Relaxed structures: amorphous Ta89La11 oxide

A learned potential made each cell by melting and quenching, and DFT then relaxed it at 0 K.

A cell of the glass, with its volume free (La3O72Ta27), relaxed in r2SCAN+rVV10:
102
Lattice="11.2797 0 0 0 11.2797 0 0 0 11.2797" pbc="T T T"
O 5.011 1.491 0.391
Ta 10.063 4.707 0.439
Ta 6.488 5.667 0.603
O 9.947 2.745 0.793
O 8.296 5.344 0.899
O 2.558 0.071 0.984
O 1.946 7.369 0.964
O 5.657 4.056 1.109
O 7.316 0.293 1.208
Ta 4.017 2.968 1.225
O 10.39 6.966 1.258
O 4.609 8.584 1.395
Ta 3.525 6.619 1.474
O 3.256 4.815 1.663
O 0.806 2.062 1.993
O 9.313 10.321 2.091
O 5.945 6.622 2.175
O 10.568 4.512 2.418
Ta 1.903 0.622 2.575
O 0.799 10.273 2.608
O 3.404 2.048 2.714
O 8.872 1.73 2.893
Ta 10.481 2.579 2.941
O 6.676 9.684 2.984
Ta 7.711 0.118 3.092
Ta 10.542 6.481 3.081
Ta 5.427 8.357 3.214
O 3.623 7.182 3.348
Ta 10.493 10.089 3.614
O 10.354 8.233 3.738
O 6.494 1.316 3.908
O 8.861 6.044 3.875
O 0.939 6.211 3.86
O 11.219 0.957 3.967
O 2.461 0.013 4.437
O 3.369 4.731 4.417
O 6.588 4.486 4.573
O 8.804 10.794 4.55
O 6.297 7.439 4.731
O 4.485 9.302 4.655
O 10.317 3.28 4.775
Ta 2.629 6.48 4.915
Ta 6.441 2.784 5.256
O 1.9 8.307 5.288
O 4.584 2.298 5.368
Ta 7.698 6.146 5.369
O 11.256 10.208 5.406
O 1.607 2.364 5.62
Ta 3.128 3.411 5.731
Ta 2.835 9.839 5.689
Ta 0.627 0.653 5.852
O 8.07 1.981 5.895
O 4.007 6.947 6.074
O 8.784 7.533 6.132
O 8.472 4.675 6.311
O 1.909 5.272 6.388
Ta 9.594 3.168 6.54
Ta 5.405 8.283 6.65
O 6.65 9.628 6.576
O 10.489 1.342 6.851
O 1.848 10.981 6.963
O 6.511 6.59 7.071
O 6.272 3.354 7.152
O 11.27 7.058 7.231
O 3.933 9.432 7.169
La 8.24 11.151 7.372
O 3.612 3.675 7.482
O 10.839 4.243 7.495
Ta 9.684 7.922 7.817
Ta 0.886 5.521 7.935
O 10.025 9.758 7.867
O 8.649 2.498 8.37
O 8.75 6.177 8.393
O 5.383 7.957 8.743
O 7.997 8.572 8.837
O 6.279 1.194 8.902
O 2.776 1.307 8.887
Ta 6.642 3.116 8.969
Ta 7.129 6.807 8.953
O 1.639 4.235 9.11
Ta 3.087 3.033 9.271
O 1.513 6.914 9.279
O 4.911 3.371 9.71
O 6.752 5.068 9.846
O 10.199 7.544 9.804
O 11.086 1.251 9.902
O 9.696 4.033 10.021
O 8.546 0.255 10.105
La 1.666 10.954 10.123
Ta 9.497 2.07 10.206
O 3.31 9.188 10.207
Ta 4.937 8.567 10.601
O 6.047 10.11 10.575
O 7.464 2.497 10.73
Ta 0.555 7.373 10.816
Ta 6.51 0.715 10.859
O 6.944 7.442 10.912
O 0.222 9.285 11.045
O 0.402 5.41 11.135
O 4.585 6.533 11.122
La 9.044 9.368 11.059
O 2.712 2.886 11.198

A cell of the glass, with its volume free (La3O72Ta27), relaxed in r2SCAN+rVV10:
102
Lattice="11.2892 0 0 0 11.2892 0 0 0 11.2892" pbc="T T T"
O 4.752 6.201 0.175
Ta 5.872 4.663 0.398
O 2.188 2.121 0.687
O 10.364 2.214 0.677
Ta 10.051 9.567 0.848
O 7.68 3.407 0.884
O 0.082 5.525 1.173
O 9.459 7.912 1.198
O 5.15 8.827 1.278
O 4.532 0.801 1.499
O 2.725 10.206 1.546
Ta 3.747 2.545 1.633
O 6.834 5.623 1.839
O 9.016 10.871 1.763
O 5.486 3.433 2.024
O 2.957 4.452 2.045
La 0.566 3.438 2.097
O 0.146 9.3 2.209
Ta 4.756 10.309 2.321
O 2.21 7.501 2.598
Ta 7.41 3.381 2.829
O 6.486 10.535 2.921
Ta 1.905 9.372 3.046
La 10.619 7.003 3.054
O 7.326 1.629 3.25
O 4.643 6.474 3.225
O 2.824 2.215 3.273
O 9.297 3.655 3.259
Ta 2.775 5.809 3.323
O 8.277 6.969 3.647
Ta 8.304 11.123 3.568
O 0.973 5.349 3.652
Ta 6.46 6.278 3.656
O 3.764 9.649 3.766
O 9.196 9.375 3.951
O 1.371 11.067 3.996
O 6.711 4.51 4.246
O 9.574 1.004 4.291
O 0.493 2.544 4.4
O 1.01 8.511 4.658
Ta 1.941 1.326 4.768
O 6.351 7.793 4.934
Ta 9.876 2.868 5.031
O 3.233 5.349 5.171
Ta 8.12 8.396 5.205
O 3.76 1.006 5.296
O 7.444 10.474 5.299
O 10.394 4.633 5.744
O 8.221 2.806 5.848
O 9.318 7.144 5.954
Ta 1.315 8.611 6.503
O 5.599 5.65 6.558
O 1.675 1.358 6.733
O 2.629 10.027 6.656
O 10.431 2.156 6.795
O 0.612 6.829 6.768
Ta 3.723 5.762 6.928
O 5.827 1.008 6.984
O 3.159 7.577 6.988
Ta 10.261 5.891 7.146
O 7.963 8.983 7.106
Ta 3.981 0.656 7.154
O 11.084 9.413 7.244
Ta 6.971 10.783 7.218
O 5.03 10.036 7.27
O 8.411 0.655 7.568
O 2.422 4.574 7.704
O 6.671 3.222 7.796
O 8.639 4.701 7.783
Ta 8.499 2.548 7.856
Ta 6.623 5.054 8.126
Ta 0.369 1.597 8.216
O 3.903 2.288 8.193
O 7.33 6.83 8.366
Ta 3.67 9.152 8.368
O 9.813 7.664 8.585
O 4.595 4.969 8.683
O 11.148 5.204 8.671
O 1.754 8.765 8.739
O 3.309 11.112 8.798
O 4.821 7.672 8.931
O 0.234 11.211 8.933
Ta 8.028 8.428 9.042
O 7.006 10.092 9.016
O 10.182 2.559 9.136
Ta 11.16 9.06 9.217
Ta 3.15 3.708 9.27
O 1.671 2.313 9.351
O 7.874 2.227 9.706
O 6.788 4.836 10.101
O 9.392 9.483 10.191
O 1.908 4.767 10.398
O 0.304 7.467 10.354
O 3.873 9.365 10.363
Ta 0.208 5.634 10.536
O 9.701 4.79 10.69
O 6.996 8.031 10.676
La 2.213 0.031 10.813
Ta 5.151 7.944 10.839
Ta 9.144 3.035 10.878
O 4.364 3.478 11.034
O 0.358 9.927 11.011

A cell of the glass, with its volume free (La3O72Ta27), relaxed in r2SCAN+rVV10:
102
Lattice="11.2717 0 0 0 11.2717 0 0 0 11.2717" pbc="T T T"
O 2.479 5.172 0.144
Ta 8.341 6.264 0.092
O 7.855 1.05 0.195
Ta 3.841 2.083 0.16
O 1.8 2.54 0.201
O 4.219 8.02 0.194
O 8.109 4.496 0.278
O 9.44 10.2 0.277
O 10.034 7.266 0.477
O 5.089 5.459 1.12
O 0.257 0.262 1.284
Ta 9.41 0.611 1.524
O 0.263 8.932 1.525
O 4.78 1.202 1.616
O 3.715 3.347 1.612
O 7.513 6.688 1.864
Ta 3.195 5.387 1.971
O 1.912 6.903 2.046
O 10.886 5.244 2.057
La 4.123 8.986 2.275
O 9.002 2.236 2.373
Ta 0.014 7.048 2.36
O 2.521 10.604 2.539
O 7.965 11.045 2.492
O 6.722 3.793 2.755
Ta 5.949 5.596 2.753
O 6.495 9.058 2.777
Ta 0.761 10.315 2.877
O 4.328 6.792 3.018
Ta 4.932 2.546 3.057
O 1.91 4.452 3.058
O 9.63 7.864 3.117
O 10.308 11.217 3.347
O 4.517 4.463 3.534
Ta 7.82 7.939 3.513
O 6.544 1.535 3.784
Ta 0.173 4.244 3.781
O 0.143 2.352 3.897
O 0.816 8.587 3.928
Ta 8.161 3.004 3.975
O 4.933 10.603 3.973
Ta 6.773 10.849 3.979
O 9.452 4.322 4.097
O 0.1 6.259 4.194
O 3.824 1.938 4.346
O 6.927 6.518 4.3
O 1.122 11.068 4.719
O 7.962 9.348 4.866
Ta 10.832 0.932 5.098
O 9.045 1.72 5.062
O 6.997 3.736 5.439
La 3.401 0.086 5.604
Ta 0.709 7.495 5.562
O 0.684 4.262 5.67
O 2.393 6.857 5.841
O 6.885 11.247 5.942
O 5.045 6.147 6.201
O 4.216 9.083 6.227
O 9.899 10.914 6.346
O 0.554 1.707 6.543
O 0.463 8.995 6.7
Ta 6.27 4.804 6.769
O 10.698 6.604 6.753
Ta 8.248 10.272 6.809
O 7.89 5.887 7.015
Ta 3.908 7.486 6.993
O 4.748 3.614 7.2
Ta 0.457 3.462 7.359
O 8.278 8.44 7.365
O 4.594 0.916 7.658
O 10.002 3.821 7.727
Ta 9.212 6.883 7.858
O 2.169 10.721 8.005
O 2.402 7.92 8.216
O 1.611 4.582 8.433
Ta 1.07 9.179 8.54
O 6.687 4.171 8.568
O 4.994 7.219 8.564
O 8.063 10.76 8.625
Ta 5.296 2.666 8.75
O 6.995 1.736 8.918
Ta 3.619 0.094 9.087
O 10.434 8.327 9.069
O 0.603 2.319 9.217
O 4.514 9.73 9.163
O 3.374 2.198 9.355
O 9.059 5.989 9.515
La 8.855 3.305 9.75
O 0.121 10.727 9.729
Ta 7.021 0.139 10.142
Ta 5.397 8.238 10.13
O 5.158 0.726 10.332
Ta 1.388 4.107 10.294
O 1.277 8.699 10.42
O 6.898 7.088 10.519
O 5.095 3.281 10.609
O 10.974 4.502 10.634
Ta 0.622 1.04 10.697
O 2.613 0.316 10.794
O 6.544 9.69 10.765
Ta 10.713 8.963 10.953
O 10.176 1.705 11.174
